Relaxed structures: TaMn

The outermost plane of Mn on both faces of a (110) film of TaMn was replaced by Fe, Co or Ru. The film has 12 atoms in its cell. They relaxed, at the in-plane lattice that an earlier step gave it.

A (110) film of TaMn, about 13 Å thick, relaxed in PBEsol:
12
Lattice="3.0258 0 0 0 4.2792 0 0 0 23.6979" pbc="T T F"
Ta 0 2.14 6.498
Mn 1.513 0 6.658
Ta 0 0 8.624
Mn 1.513 2.14 8.637
Mn 1.513 0 10.787
Ta 0 2.14 10.78
Ta 0 0 12.918
Mn 1.513 2.14 12.911
Mn 1.513 0 15.061
Ta 0 2.14 15.074
Mn 1.513 2.14 17.04
Ta 0 0 17.2

A (110) film of TaMn, about 13 Å thick, with Fe for the outermost Mn, relaxed in PBEsol:
12
Lattice="3.0258 0 0 0 4.2792 0 0 0 23.7023" pbc="T T F"
Ta 0 2.14 6.49
Fe 1.513 0 6.694
Ta 0 0 8.634
Mn 1.513 2.14 8.619
Mn 1.513 0 10.782
Ta 0 2.14 10.786
Ta 0 0 12.917
Mn 1.513 2.14 12.92
Mn 1.513 0 15.083
Ta 0 2.14 15.068
Fe 1.513 2.14 17.009
Ta 0 0 17.212

A (110) film of TaMn, about 13 Å thick, with Co for the outermost Mn, relaxed in PBEsol:
12
Lattice="3.0258 0 0 0 4.2792 0 0 0 23.7023" pbc="T T F"
Ta 0 2.14 6.493
Co 1.513 0 6.701
Mn 1.513 2.14 8.593
Ta 0 0 8.656
Mn 1.513 0 10.776
Ta 0 2.14 10.789
Ta 0 0 12.914
Mn 1.513 2.14 12.926
Ta 0 2.14 15.046
Mn 1.513 0 15.109
Co 1.513 2.14 17.001
Ta 0 0 17.209

A (110) film of TaMn, about 13 Å thick, with Ru for the outermost Mn, relaxed in PBEsol:
12
Lattice="3.0258 0 0 0 4.2792 0 0 0 23.7023" pbc="T T F"
Ta 0 2.14 6.409
Ru 1.513 0 6.551
Mn 1.513 2.14 8.61
Ta 0 0 8.656
Mn 1.513 0 10.781
Ta 0 2.14 10.784
Ta 0 0 12.918
Mn 1.513 2.14 12.921
Ta 0 2.14 15.046
Mn 1.513 0 15.092
Ru 1.513 2.14 17.151
Ta 0 0 17.293
